Relaxed surfaces of AgAu5Ga (P4/mmm)

Miller indices refer to the conventional cell with roughly a = 4.2 Å, c = 7.3 Å. A slab's termination, or an adsorbate's site, needn't be the most stable one. Unless it was free, the lattice is the bulk crystal's, which may come from another functional.

A (001) slab (2 Ag, 10 Au and 2 Ga atoms), relaxed in r2SCAN:
14
Lattice="5.9041 0 0 0 5.9041 0 0 0 21.6251" pbc="T T F"
Ga 2.952 0 7.481
Au 1.398 1.555 8.774
Au 4.507 1.555 8.774
Au 1.398 4.35 8.774
Au 4.507 4.35 8.774
Au 2.952 0 10.733
Ag 0 0 10.813
Ag 2.952 2.952 10.813
Au 0 2.952 10.892
Au 1.555 1.398 12.851
Au 4.35 1.398 12.851
Au 1.555 4.507 12.851
Au 4.35 4.507 12.851
Ga 0 2.952 14.144

A (001) slab with CO added as an adsorbate (2 Ag, 10 Au, 1 C, 2 Ga and 1 O atoms), relaxed in r2SCAN with the first 9 atoms held:
16
Lattice="5.9041 0 0 0 5.9041 0 0 0 21.6251" pbc="T T F"
Ga 2.952 0 6.231
Au 1.398 1.555 7.524
Au 4.507 1.555 7.524
Au 1.398 4.35 7.524
Au 4.507 4.35 7.524
Au 2.952 0 9.483
Ag 0 0 9.563
Au 0 2.952 9.642
Ag 2.952 2.952 9.563
Au 4.329 1.391 11.527
Au 4.327 4.511 11.529
Au 1.505 1.55 11.737
Au 1.501 4.354 11.737
Ga 5.622 2.95 13.022
C 1.722 0 13.16
O 1.897 0 14.306

A (001) slab with CO added as an adsorbate (2 Ag, 10 Au, 1 C, 2 Ga and 1 O atoms), relaxed in r2SCAN with the first 9 atoms held:
16
Lattice="5.9041 0 0 0 5.9041 0 0 0 21.6251" pbc="T T F"
Ga 2.952 0 6.231
Au 1.398 1.555 7.524
Au 4.507 1.555 7.524
Au 1.398 4.35 7.524
Au 4.507 4.35 7.524
Au 2.952 0 9.483
Ag 0 0 9.563
Au 0 2.952 9.642
Ag 2.952 2.952 9.563
Au 1.558 1.399 11.601
Au 4.351 1.396 11.601
Au 1.556 4.513 11.599
Au 4.344 4.51 11.602
Ga 0.002 2.957 12.866
C 5.834 3.735 15.913
O 5.298 4.662 16.265

A (001) slab with CO added as an adsorbate (2 Ag, 10 Au, 1 C, 2 Ga and 1 O atoms), relaxed in r2SCAN with the first 9 atoms held:
16
Lattice="5.9041 0 0 0 5.9041 0 0 0 21.6251" pbc="T T F"
Ga 2.952 0 6.231
Au 1.398 1.555 7.524
Au 4.507 1.555 7.524
Au 1.398 4.35 7.524
Au 4.507 4.35 7.524
Au 2.952 0 9.483
Ag 0 0 9.563
Au 0 2.952 9.642
Ag 2.952 2.952 9.563
Au 1.576 1.375 11.568
Au 4.378 1.474 11.594
Au 1.486 4.476 11.59
Au 4.272 4.591 11.607
Ga 0.151 2.807 13.056
C 4.622 4.286 13.705
O 4.185 4.777 14.654
